Relaxed structures: Im-3m W(110) on I41/amd Sn(100)

11 cells of W(110) on 4 of Sn(100), with [3-31] along [01-1]; the film is strained by −0.5% and −3.7% in the plane and +1.8% along its normal. The learned potential PET-MAD placed the film on the substrate, for up to three pairs of terminations. DFT then relaxed up to 6 Å on each side of the interface, with the rest of the substrate held and the rest of the film rigid, and the same atoms of each slab alone.

The interface (Sn32W66), relaxed in r2SCAN+rVV10:
98
Lattice="3.1853 5.8365 0 -9.5558 5.8365 0 0 0 35.84" pbc="T T F"
Sn -3.623 2.922 6.735
Sn -0.438 2.922 6.735
Sn -6.809 8.759 6.735
Sn -3.623 8.759 6.735
Sn -6.81 5.84 6.774
Sn -3.624 5.84 6.774
Sn -0.439 5.84 6.774
Sn 2.746 5.84 6.774
Sn -1.763 2.917 9.474
Sn 1.422 2.916 9.474
Sn -8.607 5.835 9.493
Sn -5.422 5.835 9.493
Sn -2.237 5.835 9.493
Sn 0.949 5.835 9.493
Sn -4.948 8.753 9.474
Sn -1.763 8.753 9.474
Sn -0.787 2.862 12.367
Sn -0.084 5.809 12.421
Sn 3.128 5.759 12.395
Sn -7.225 8.71 12.439
Sn -3.922 3.013 12.516
Sn -6.329 5.862 12.476
Sn -3.158 5.963 12.508
Sn -4.013 8.847 12.454
Sn 2.871 5.555 15.342
Sn -0.848 2.608 15.355
Sn -3.704 3.427 15.44
Sn -0.079 5.471 15.376
Sn -5.864 5.809 15.434
Sn -7.457 8.378 15.425
Sn -4.448 9.183 15.42
Sn -2.841 6.606 15.455
W 0.408 0.933 17.796
W 0.673 3.581 17.782
W -6.837 4.614 17.846
W -4.228 5.137 17.791
W -1.602 5.679 17.836
W 1 6.229 17.826
W -6.547 7.261 17.837
W -3.937 7.799 17.844
W -6.248 9.932 17.775
W -1.957 3.03 17.851
W -1.356 8.312 17.86
W -0.747 1.976 20.077
W -5.687 3.558 20.093
W -3.081 4.096 20.093
W -0.463 4.62 20.082
W 2.146 5.156 20.064
W -7.996 5.688 20.074
W -5.387 6.21 20.089
W -2.792 6.731 20.097
W -0.178 7.271 20.096
W -7.705 8.35 20.07
W -5.11 8.867 20.085
W 0.402 0.911 22.35
W -1.914 3.031 22.358
W 0.694 3.564 22.353
W -6.841 4.625 22.357
W -4.234 5.153 22.361
W -1.624 5.684 22.363
W 0.983 6.216 22.352
W -6.551 7.277 22.357
W -3.944 7.808 22.36
W -1.337 8.336 22.36
W -6.258 9.93 22.354
W -0.757 1.971 24.634
W -5.679 3.563 24.634
W -3.073 4.093 24.634
W -0.467 4.624 24.634
W 2.139 5.154 24.634
W -7.996 5.685 24.634
W -5.39 6.216 24.634
W -2.784 6.746 24.634
W -0.177 7.277 24.634
W -7.706 8.338 24.634
W -5.1 8.869 24.634
W 0.405 0.908 26.896
W -1.912 3.031 26.896
W 0.694 3.561 26.896
W -6.835 4.622 26.896
W -4.228 5.153 26.896
W -1.622 5.684 26.896
W 0.984 6.214 26.896
W -6.545 7.275 26.896
W -3.939 7.806 26.896
W -1.333 8.337 26.896
W -6.255 9.928 26.896
W -0.751 1.967 29.089
W -5.673 3.559 29.089
W -3.067 4.089 29.089
W -0.461 4.62 29.089
W 2.145 5.15 29.089
W -7.99 5.681 29.089
W -5.384 6.212 29.089
W -2.778 6.742 29.089
W -0.172 7.273 29.089
W -7.7 8.334 29.089
W -5.094 8.864 29.089

The strained slab of Im-3m W(110) alone (W66), relaxed in r2SCAN+rVV10:
66
Lattice="3.1853 5.8365 0 -9.5558 5.8365 0 0 0 25.6" pbc="T T F"
W 0.687 3.568 7.15
W 0.976 6.221 7.15
W 0.397 0.915 7.15
W -1.919 3.038 7.15
W -6.842 4.63 7.15
W -4.236 5.16 7.15
W -1.63 5.691 7.15
W -6.553 7.282 7.15
W -3.947 7.813 7.15
W -1.34 8.344 7.15
W -6.263 9.935 7.15
W -0.764 1.978 9.377
W -5.686 3.57 9.377
W -3.08 4.101 9.377
W -0.474 4.631 9.377
W 2.132 5.162 9.377
W -8.003 5.693 9.377
W -5.397 6.223 9.377
W -2.791 6.754 9.377
W -0.184 7.284 9.377
W -7.713 8.345 9.377
W -5.107 8.876 9.377
W 0.394 0.917 11.66
W -1.922 3.04 11.66
W 0.684 3.57 11.66
W -6.845 4.631 11.66
W -4.239 5.162 11.66
W -1.633 5.693 11.66
W 0.974 6.223 11.66
W -6.555 7.285 11.66
W -3.949 7.815 11.66
W -1.343 8.346 11.66
W -6.266 9.937 11.66
W -0.765 1.979 13.938
W -5.687 3.571 13.938
W -3.081 4.101 13.938
W -0.475 4.632 13.938
W 2.131 5.162 13.938
W -8.004 5.693 13.938
W -5.398 6.224 13.938
W -2.792 6.754 13.938
W -0.185 7.285 13.938
W -7.714 8.346 13.938
W -5.108 8.877 13.938
W 0.397 0.916 16.2
W -1.92 3.039 16.2
W 0.686 3.569 16.2
W -6.842 4.63 16.2
W -4.236 5.161 16.2
W -1.63 5.692 16.2
W 0.976 6.222 16.2
W -6.553 7.283 16.2
W -3.947 7.814 16.2
W -1.341 8.345 16.2
W -6.263 9.936 16.2
W -0.759 1.975 18.393
W -5.681 3.567 18.393
W -3.075 4.097 18.393
W -0.469 4.628 18.393
W 2.137 5.158 18.393
W -7.998 5.689 18.393
W -5.392 6.219 18.393
W -2.786 6.75 18.393
W -0.179 7.281 18.393
W -7.708 8.342 18.393
W -5.102 8.873 18.393
